Relaxed point defects in Re2W7B4C7 (P3m1)

Each is one defect in a periodic cell, named by the atoms that it adds and removes. Nearby atoms may have rearranged, and its site needn't be the most stable one. Unless it was free, the lattice is the bulk crystal's, which may come from another functional.

Cu in place of one W atom (B72C126CuRe36W125), relaxed in r2SCAN:
360
Lattice="-8.7283 0 0 4.3642 -7.559 0 0 0 54.668" pbc="T T T"
Re -4.364 -5.886 0.021
Re -1.45 -5.877 0.003
Re 1.45 -5.877 0.003
Re -5.818 -3.359 -0.002
Re -2.911 -3.359 -0.002
Re 0 -3.365 0.003
Re -7.28 -0.836 0.021
Re -4.364 -0.841 -0.002
Re -1.449 -0.836 0.021
B 0 0 1.535
B -1.447 -7.55 1.553
B 1.447 -7.55 1.553
B -2.898 -5.037 1.553
B 0 -5.039 1.552
B 2.898 -5.037 1.553
B -4.364 -2.52 1.555
B -1.451 -2.531 1.553
B 1.451 -2.531 1.553
B -1.46 -5.882 2.217
B 1.46 -5.882 2.217
B -4.364 -5.835 2.183
B -5.821 -3.36 2.21
B -2.908 -3.36 2.21
B 0 -3.353 2.217
B -7.235 -0.862 2.183
B -1.493 -0.862 2.183
B -4.364 -0.838 2.21
Cu 0 0 3.704
W -5.794 -5.045 3.81
W -2.934 -5.045 3.81
W 0 -5.039 3.808
W -7.266 -2.496 3.81
W -4.364 -2.52 3.804
W -1.462 -2.496 3.81
W -5.836 -0.019 3.81
W -2.893 -0.019 3.81
C -1.457 -5.88 5.213
C 1.457 -5.88 5.213
C -5.826 -3.364 5.203
C -2.902 -3.364 5.203
C 0 -3.357 5.213
C -4.364 -0.832 5.203
C -4.364 -5.8 5.259
C -7.205 -0.879 5.259
C -1.523 -0.879 5.259
W -5.817 -5.036 6.641
W -2.911 -5.036 6.641
W 0 -5.039 6.645
W -7.27 -2.52 6.641
W -4.364 -2.52 6.636
W -1.458 -2.52 6.641
W -5.817 -0.003 6.641
W -2.911 -0.003 6.641
W 0 0 6.585
C -4.364 -5.887 8.038
C -7.281 -0.836 8.038
C -1.448 -0.836 8.038
C -1.456 -5.88 8.063
C 1.456 -5.88 8.063
C -5.817 -3.359 8.052
C -2.911 -3.359 8.052
C 0 -3.358 8.063
C -4.364 -0.842 8.052
W -2.91 -5.041 9.476
W 0 -5.039 9.477
W 2.91 -5.041 9.476
W -4.364 -2.52 9.477
W -1.454 -2.518 9.476
W 1.454 -2.518 9.476
W -5.821 0 9.476
W -2.908 0 9.476
W 0 0 9.465
C -4.364 -5.883 10.888
C -1.455 -5.879 10.89
C 1.455 -5.879 10.89
C -5.819 -3.36 10.89
C -2.909 -3.36 10.89
C 0 -3.36 10.89
C -7.277 -0.838 10.888
C -4.364 -0.84 10.89
C -1.452 -0.838 10.888
W -2.91 -5.04 12.313
W 0 -5.039 12.313
W 2.91 -5.04 12.313
W -4.364 -2.52 12.313
W -1.454 -2.519 12.313
W 1.454 -2.519 12.313
W -5.819 0 12.313
W -2.909 0 12.313
W 0 0 12.31
C -4.364 -5.879 13.729
C -1.455 -5.879 13.729
C 1.455 -5.879 13.729
C -5.819 -3.36 13.729
C -2.909 -3.36 13.729
C 0 -3.359 13.729
C -7.273 -0.84 13.729
C -4.364 -0.839 13.729
C -1.455 -0.84 13.729
W -2.909 -5.039 15.15
W 0 -5.039 15.151
W 2.909 -5.039 15.15
W -4.364 -2.52 15.151
W -1.455 -2.52 15.15
W 1.455 -2.52 15.15
W -5.819 0 15.15
W -2.909 0 15.15
W 0 0 15.15
C -4.364 -5.879 16.567
C -1.455 -5.879 16.567
C 1.455 -5.879 16.567
C -5.819 -3.359 16.567
C -2.91 -3.359 16.567
C 0 -3.36 16.567
C -7.274 -0.84 16.567
C -4.364 -0.84 16.567
C -1.455 -0.84 16.567
W -2.909 -5.039 17.987
W 0 -5.039 17.987
W 2.909 -5.039 17.987
W -4.364 -2.52 17.987
W -1.455 -2.52 17.987
W 1.455 -2.52 17.987
W -5.819 0 17.987
W -2.909 0 17.987
W 0 0 17.987
C -4.364 -5.879 19.405
C -1.455 -5.879 19.405
C 1.455 -5.879 19.405
C -5.819 -3.36 19.405
C -2.909 -3.36 19.405
C 0 -3.36 19.405
C -7.274 -0.84 19.405
C -4.364 -0.84 19.405
C -1.455 -0.84 19.405
W -2.909 -5.039 20.824
W 0 -5.039 20.824
W 2.909 -5.039 20.824
W -4.364 -2.52 20.824
W -1.455 -2.52 20.824
W 1.455 -2.52 20.824
W -5.819 0 20.824
W -2.909 0 20.824
W 0 0 20.824
C -4.364 -5.879 22.242
C -1.455 -5.879 22.242
C 1.455 -5.879 22.242
C -5.819 -3.36 22.242
C -2.909 -3.36 22.242
C 0 -3.36 22.242
C -7.274 -0.84 22.242
C -4.364 -0.84 22.242
C -1.455 -0.84 22.242
W -2.909 -5.039 23.661
W 0 -5.039 23.661
W 2.909 -5.039 23.661
W -4.364 -2.52 23.661
W -1.455 -2.52 23.661
W 1.455 -2.52 23.661
W -5.819 0 23.661
W -2.909 0 23.661
W 0 0 23.661
C -4.364 -5.879 25.08
C -1.455 -5.879 25.08
C 1.455 -5.879 25.08
C -5.819 -3.36 25.08
C -2.909 -3.36 25.08
C 0 -3.36 25.08
C -7.274 -0.84 25.08
C -4.364 -0.84 25.08
C -1.455 -0.84 25.08
W -2.909 -5.039 26.498
W 0 -5.039 26.498
W 2.909 -5.039 26.498
W -4.364 -2.52 26.498
W -1.455 -2.52 26.498
W 1.455 -2.52 26.498
W -5.819 0 26.498
W -2.909 0 26.498
W 0 0 26.498
C -4.364 -5.879 27.918
C -1.455 -5.879 27.918
C 1.455 -5.879 27.918
C -5.819 -3.36 27.918
C -2.909 -3.36 27.918
C 0 -3.36 27.918
C -7.274 -0.84 27.918
C -4.364 -0.84 27.918
C -1.455 -0.84 27.918
W -2.909 -5.039 29.334
W 0 -5.039 29.334
W 2.909 -5.039 29.334
W -4.364 -2.52 29.334
W -1.455 -2.52 29.334
W 1.455 -2.52 29.334
W -5.819 0 29.334
W -2.909 0 29.334
W 0 0 29.334
C -4.364 -5.879 30.756
C -1.455 -5.879 30.756
C 1.455 -5.879 30.756
C -5.819 -3.36 30.756
C -2.909 -3.36 30.756
C 0 -3.36 30.756
C -7.274 -0.84 30.756
C -4.364 -0.84 30.756
C -1.455 -0.84 30.756
W -2.909 -5.039 32.171
W 0 -5.039 32.171
W 2.909 -5.039 32.171
W -4.364 -2.52 32.171
W -1.455 -2.52 32.171
W 1.455 -2.52 32.171
W -5.819 0 32.171
W -2.909 0 32.171
W 0 0 32.171
C -4.364 -5.879 33.597
C -1.455 -5.879 33.597
C 1.455 -5.879 33.597
C -5.819 -3.36 33.597
C -2.909 -3.36 33.597
C 0 -3.36 33.597
C -7.274 -0.84 33.597
C -4.364 -0.84 33.597
C -1.455 -0.84 33.597
W -2.909 -5.039 35.008
W 0 -5.039 35.008
W 2.909 -5.039 35.008
W -4.364 -2.52 35.008
W -1.455 -2.52 35.008
W 1.455 -2.52 35.008
W -5.819 0 35.008
W -2.909 0 35.008
W 0 0 35.008
C -4.364 -5.879 36.439
C -1.455 -5.879 36.439
C 1.455 -5.879 36.439
C -5.819 -3.36 36.439
C -2.909 -3.36 36.439
C 0 -3.359 36.439
C -7.274 -0.84 36.439
C -4.364 -0.84 36.439
C -1.455 -0.84 36.439
W -2.909 -5.039 37.845
W 0 -5.039 37.845
W 2.909 -5.039 37.845
W -4.364 -2.52 37.845
W -1.455 -2.52 37.845
W 1.455 -2.52 37.845
W -5.819 0 37.845
W -2.909 0 37.845
W 0 0 37.845
C -4.364 -5.879 39.28
C -1.455 -5.879 39.28
C 1.455 -5.879 39.28
C -5.819 -3.359 39.28
C -2.91 -3.359 39.28
C 0 -3.36 39.28
C -7.274 -0.84 39.28
C -4.364 -0.84 39.28
C -1.455 -0.84 39.28
W -2.909 -5.039 40.685
W 0 -5.039 40.684
W 2.909 -5.039 40.685
W -4.364 -2.52 40.685
W -1.455 -2.52 40.685
W 1.455 -2.52 40.685
W -5.819 0 40.685
W -2.91 0 40.685
W 0 0 40.685
C -4.364 -5.879 42.136
C -1.455 -5.879 42.136
C 1.455 -5.879 42.136
C -5.819 -3.359 42.137
C -2.91 -3.359 42.137
C 0 -3.36 42.136
C -7.274 -0.84 42.136
C -4.364 -0.84 42.137
C -1.455 -0.84 42.136
Re -2.909 -5.039 43.504
Re 0 -5.039 43.503
Re 2.909 -5.039 43.504
Re -4.364 -2.52 43.504
Re -1.455 -2.52 43.504
Re 1.455 -2.52 43.504
Re -5.818 0 43.504
Re -2.91 0 43.504
Re 0 0 43.504
B -4.364 -5.879 44.995
B -1.455 -5.879 44.997
B 1.455 -5.879 44.997
B -5.819 -3.36 44.997
B -2.909 -3.36 44.997
B 0 -3.359 44.997
B -7.274 -0.84 44.995
B -4.364 -0.84 44.997
B -1.455 -0.84 44.995
B -2.91 -5.039 45.714
B 0 -5.039 45.713
B 2.91 -5.039 45.714
B -4.364 -2.52 45.713
B -1.455 -2.519 45.714
B 1.455 -2.519 45.714
B -5.819 0 45.714
B -2.909 0 45.714
B 0 0 45.712
Re -4.364 -5.879 47.225
Re -1.456 -5.88 47.225
Re 1.456 -5.88 47.225
Re -5.819 -3.36 47.225
Re -2.909 -3.36 47.225
Re 0 -3.358 47.225
Re -7.274 -0.84 47.225
Re -4.364 -0.84 47.225
Re -1.455 -0.84 47.225
B -2.91 -5.039 48.714
B 0 -5.039 48.715
B 2.91 -5.039 48.714
B -4.364 -2.52 48.713
B -1.455 -2.52 48.714
B 1.455 -2.52 48.714
B -5.819 -0.001 48.714
B -2.91 -0.001 48.714
B 0 0 48.719
B -5.818 -3.359 49.45
B -2.91 -3.359 49.45
B -4.364 -0.841 49.45
B -4.364 -5.877 49.453
B -1.456 -5.88 49.45
B 1.456 -5.88 49.45
B 0 -3.359 49.45
B -7.272 -0.841 49.453
B -1.456 -0.841 49.453
Re -5.818 -5.037 50.943
Re -2.91 -5.037 50.943
Re 0 -5.039 50.946
Re -7.271 -2.52 50.943
Re -4.364 -2.52 50.942
Re -1.457 -2.52 50.943
Re -5.817 -0.002 50.943
Re -2.911 -0.002 50.943
Re 0 0 50.95
B -4.364 -5.877 52.463
B -1.454 -5.879 52.461
B 1.454 -5.879 52.461
B -5.818 -3.359 52.461
B -2.91 -3.359 52.461
B 0 -3.36 52.461
B -7.272 -0.841 52.463
B -4.364 -0.841 52.461
B -1.457 -0.841 52.463
B -1.454 -7.558 53.183
B 1.454 -7.558 53.183
B -2.908 -5.039 53.183
B 0 -5.039 53.179
B 2.908 -5.039 53.183
B -4.364 -2.52 53.18
B -1.454 -2.521 53.183
B 1.454 -2.521 53.183
B 0 0 53.167

Cu in place of one Re atom (B72C126CuRe35W126), relaxed in r2SCAN:
360
Lattice="-8.7283 0 0 4.3642 -7.559 0 0 0 54.668" pbc="T T T"
Re -5.816 -3.358 0.001
Re -2.913 -3.358 0.001
Re -4.364 -0.843 0.001
B -5.816 -5.04 1.548
B -2.912 -5.04 1.548
B 0 -5.039 1.55
B -7.272 -2.517 1.548
B -1.456 -2.517 1.548
B -5.821 -0.002 1.548
B -2.908 -0.002 1.548
B -4.364 -2.52 1.55
B 0 0 1.574
B -4.364 -5.88 2.197
B -1.455 -5.879 2.194
B 1.455 -5.879 2.194
B -5.819 -3.36 2.199
B -2.909 -3.36 2.199
B 0 -3.359 2.194
B -7.274 -0.84 2.197
B -4.364 -0.839 2.199
B -1.454 -0.84 2.197
W -5.816 -5.038 3.806
W -2.913 -5.038 3.806
W 0 -5.039 3.805
W -7.271 -2.518 3.806
W -4.364 -2.52 3.806
W -1.458 -2.518 3.806
W -5.819 -0.004 3.806
W -2.909 -0.004 3.806
W 0 0 3.801
C -4.364 -5.878 5.218
C -1.455 -5.879 5.216
C 1.455 -5.879 5.216
C -5.819 -3.36 5.218
C -2.909 -3.36 5.218
C 0 -3.359 5.216
C -7.273 -0.84 5.218
C -4.364 -0.84 5.218
C -1.456 -0.84 5.218
W -2.91 -5.039 6.649
W 0 -5.039 6.649
W 2.91 -5.039 6.649
W -1.455 -2.52 6.649
W 1.455 -2.52 6.649
W -5.819 0 6.649
W -2.91 0 6.649
W 0 0 6.648
W -4.364 -2.52 6.65
C -4.364 -5.879 8.057
C -1.455 -5.879 8.058
C 1.455 -5.879 8.058
C -5.819 -3.36 8.058
C -2.909 -3.36 8.058
C 0 -3.36 8.058
C -7.274 -0.84 8.057
C -4.364 -0.84 8.058
C -1.455 -0.84 8.057
W -2.909 -5.039 9.485
W 0 -5.039 9.485
W 2.909 -5.039 9.485
W -4.364 -2.52 9.486
W -1.455 -2.52 9.485
W 1.455 -2.52 9.485
W -5.819 0 9.485
W -2.909 0 9.485
W 0 0 9.485
C -4.364 -5.879 10.898
C -1.455 -5.879 10.898
C 1.455 -5.879 10.898
C -5.819 -3.36 10.898
C -2.909 -3.36 10.898
C 0 -3.36 10.898
C -7.274 -0.84 10.898
C -4.364 -0.84 10.898
C -1.455 -0.84 10.898
W -2.909 -5.039 12.322
W 0 -5.039 12.322
W 2.909 -5.039 12.322
W -4.364 -2.52 12.322
W -1.455 -2.52 12.322
W 1.455 -2.52 12.322
W -5.819 0 12.322
W -2.909 0 12.322
W 0 0 12.322
C -4.364 -5.879 13.737
C -1.455 -5.879 13.737
C 1.455 -5.879 13.737
C -5.819 -3.36 13.737
C -2.909 -3.36 13.737
C 0 -3.359 13.737
C -7.274 -0.84 13.737
C -4.364 -0.84 13.737
C -1.455 -0.84 13.737
W -2.909 -5.039 15.157
W 0 -5.039 15.157
W 2.909 -5.039 15.157
W -4.364 -2.52 15.157
W -1.455 -2.52 15.157
W 1.455 -2.52 15.157
W -5.819 0 15.157
W -2.909 0 15.157
W 0 0 15.157
C -4.364 -5.879 16.573
C -1.455 -5.879 16.573
C 1.455 -5.879 16.573
C -5.819 -3.36 16.573
C -2.909 -3.36 16.573
C 0 -3.36 16.573
C -7.274 -0.84 16.573
C -4.364 -0.84 16.573
C -1.455 -0.84 16.573
W -2.909 -5.039 17.993
W 0 -5.039 17.993
W 2.909 -5.039 17.993
W -4.364 -2.52 17.993
W -1.455 -2.52 17.993
W 1.455 -2.52 17.993
W -5.819 0 17.993
W -2.909 0 17.993
W 0 0 17.993
C -4.364 -5.879 19.41
C -1.455 -5.879 19.41
C 1.455 -5.879 19.41
C -5.819 -3.36 19.41
C -2.909 -3.36 19.41
C 0 -3.36 19.41
C -7.274 -0.84 19.41
C -4.364 -0.84 19.41
C -1.455 -0.84 19.41
W -2.909 -5.039 20.829
W 0 -5.039 20.829
W 2.909 -5.039 20.829
W -4.364 -2.52 20.829
W -1.455 -2.52 20.829
W 1.455 -2.52 20.829
W -5.819 0 20.829
W -2.909 0 20.829
W 0 0 20.829
C -4.364 -5.879 22.246
C -1.455 -5.879 22.246
C 1.455 -5.879 22.246
C -5.819 -3.36 22.246
C -2.909 -3.36 22.246
C 0 -3.36 22.246
C -7.274 -0.84 22.246
C -4.364 -0.84 22.246
C -1.455 -0.84 22.246
W -2.909 -5.039 23.664
W 0 -5.039 23.664
W 2.909 -5.039 23.664
W -4.364 -2.52 23.664
W -1.455 -2.52 23.664
W 1.455 -2.52 23.664
W -5.819 0 23.664
W -2.909 0 23.664
W 0 0 23.664
C -4.364 -5.879 25.083
C -1.455 -5.879 25.083
C 1.455 -5.879 25.083
C -5.819 -3.36 25.083
C -2.909 -3.36 25.083
C 0 -3.36 25.083
C -7.274 -0.84 25.083
C -4.364 -0.84 25.083
C -1.455 -0.84 25.083
W -2.909 -5.039 26.5
W 0 -5.039 26.5
W 2.909 -5.039 26.5
W -4.364 -2.52 26.5
W -1.455 -2.52 26.5
W 1.455 -2.52 26.5
W -5.819 0 26.5
W -2.909 0 26.5
W 0 0 26.5
C -4.364 -5.879 27.919
C -1.455 -5.879 27.919
C 1.455 -5.879 27.919
C -5.819 -3.36 27.919
C -2.909 -3.36 27.919
C 0 -3.36 27.919
C -7.274 -0.84 27.919
C -4.364 -0.84 27.919
C -1.455 -0.84 27.919
W -2.909 -5.039 29.335
W 0 -5.039 29.335
W 2.909 -5.039 29.335
W -4.364 -2.52 29.335
W -1.455 -2.52 29.335
W 1.455 -2.52 29.335
W -5.819 0 29.335
W -2.909 0 29.335
W 0 0 29.335
C -4.364 -5.879 30.756
C -1.455 -5.879 30.756
C 1.455 -5.879 30.756
C -5.819 -3.36 30.756
C -2.909 -3.36 30.756
C 0 -3.36 30.756
C -7.274 -0.84 30.756
C -4.364 -0.84 30.756
C -1.455 -0.84 30.756
W -2.909 -5.039 32.171
W 0 -5.039 32.171
W 2.909 -5.039 32.171
W -4.364 -2.52 32.171
W -1.455 -2.52 32.171
W 1.455 -2.52 32.171
W -5.819 0 32.171
W -2.909 0 32.171
W 0 0 32.171
C -4.364 -5.879 33.596
C -1.455 -5.879 33.596
C 1.455 -5.879 33.596
C -5.819 -3.36 33.596
C -2.909 -3.36 33.596
C 0 -3.36 33.596
C -7.274 -0.84 33.596
C -4.364 -0.84 33.596
C -1.455 -0.84 33.596
W -2.909 -5.039 35.007
W 0 -5.039 35.007
W 2.909 -5.039 35.007
W -4.364 -2.52 35.006
W -1.455 -2.52 35.007
W 1.455 -2.52 35.007
W -5.819 0 35.007
W -2.909 0 35.007
W 0 0 35.006
C -4.364 -5.879 36.437
C -1.455 -5.879 36.437
C 1.455 -5.879 36.437
C -5.819 -3.36 36.437
C -2.909 -3.36 36.437
C 0 -3.36 36.437
C -7.274 -0.84 36.437
C -4.364 -0.84 36.437
C -1.455 -0.84 36.437
W -2.909 -5.039 37.842
W 0 -5.039 37.842
W 2.909 -5.039 37.842
W -4.364 -2.52 37.842
W -1.455 -2.52 37.842
W 1.455 -2.52 37.842
W -5.819 0 37.842
W -2.909 0 37.842
W 0 0 37.842
C -4.364 -5.879 39.277
C -1.455 -5.879 39.277
C 1.455 -5.879 39.277
C -5.819 -3.359 39.276
C -2.91 -3.359 39.276
C 0 -3.36 39.277
C -7.273 -0.84 39.277
C -4.364 -0.84 39.276
C -1.455 -0.84 39.277
W -2.91 -5.039 40.68
W 0 -5.039 40.68
W 2.91 -5.039 40.68
W -4.364 -2.52 40.68
W -1.455 -2.519 40.68
W 1.455 -2.519 40.68
W -5.819 0 40.68
W -2.909 0 40.68
W 0 0 40.68
C -4.364 -5.881 42.13
C -1.454 -5.879 42.133
C 1.454 -5.879 42.133
C -5.819 -3.36 42.132
C -2.909 -3.36 42.132
C 0 -3.36 42.133
C -7.275 -0.839 42.13
C -4.364 -0.839 42.132
C -1.453 -0.839 42.13
Re -1.456 -7.557 43.499
Re 1.456 -7.557 43.499
Re -2.908 -5.041 43.499
Re 0 -5.039 43.5
Re 2.908 -5.041 43.499
Re -4.364 -2.52 43.496
Re -1.453 -2.52 43.499
Re 1.453 -2.52 43.499
Re 0 0 43.498
B -4.364 -5.877 44.994
B -1.455 -5.879 44.994
B 1.455 -5.879 44.994
B -5.82 -3.36 44.987
B -2.909 -3.36 44.987
B 0 -3.36 44.994
B -7.272 -0.841 44.994
B -4.364 -0.839 44.987
B -1.456 -0.841 44.994
B -1.455 -7.558 45.71
B 1.455 -7.558 45.71
B -2.909 -5.04 45.71
B 0 -5.039 45.707
B 2.909 -5.04 45.71
B -4.364 -2.52 45.705
B -1.454 -2.52 45.71
B 1.454 -2.52 45.71
B 0 0 45.688
Re -4.364 -5.888 47.231
Re -1.452 -5.878 47.22
Re 1.452 -5.878 47.22
Re -5.818 -3.359 47.212
Re -2.91 -3.359 47.212
Re 0 -3.362 47.22
Re -7.282 -0.835 47.231
Re -4.364 -0.841 47.212
Re -1.447 -0.835 47.231
B -1.45 -7.556 48.71
B 1.45 -7.556 48.71
B -2.905 -5.037 48.71
B 0 -5.039 48.705
B 2.905 -5.037 48.71
B -4.364 -2.52 48.699
B -1.454 -2.525 48.71
B 1.454 -2.525 48.71
B 0 0 48.698
B -4.364 -5.864 49.424
B -5.812 -3.355 49.432
B -2.916 -3.355 49.432
B -7.261 -0.847 49.424
B -4.364 -0.848 49.432
B -1.468 -0.847 49.424
B -1.455 -5.879 49.451
B 1.455 -5.879 49.451
B 0 -3.359 49.451
Re -1.423 -7.558 50.935
Re 1.423 -7.558 50.935
Re -2.893 -5.013 50.935
Re 0 -5.039 50.935
Re 2.893 -5.013 50.935
Re -4.364 -2.52 50.934
Re -1.47 -2.547 50.935
Re 1.47 -2.547 50.935
Cu 0 0 50.928
B -1.456 -5.88 52.449
B 1.456 -5.88 52.449
B 0 -3.358 52.449
B -4.364 -5.865 52.475
B -5.809 -3.354 52.466
B -2.919 -3.354 52.466
B -4.364 -0.851 52.466
B -7.261 -0.847 52.475
B -1.467 -0.847 52.475
B -2.908 -5.037 53.17
B 0 -5.039 53.179
B 2.908 -5.037 53.17
B -4.364 -2.52 53.182
B -1.456 -2.522 53.17
B 1.456 -2.522 53.17
B -5.816 0 53.17
B -2.912 0 53.17
B 0 0 53.172
Re -4.364 -5.889 54.652
Re -1.456 -5.88 54.662
Re 1.456 -5.88 54.662
Re 0 -3.358 54.662
Re -7.282 -0.835 54.652
Re -1.446 -0.835 54.652
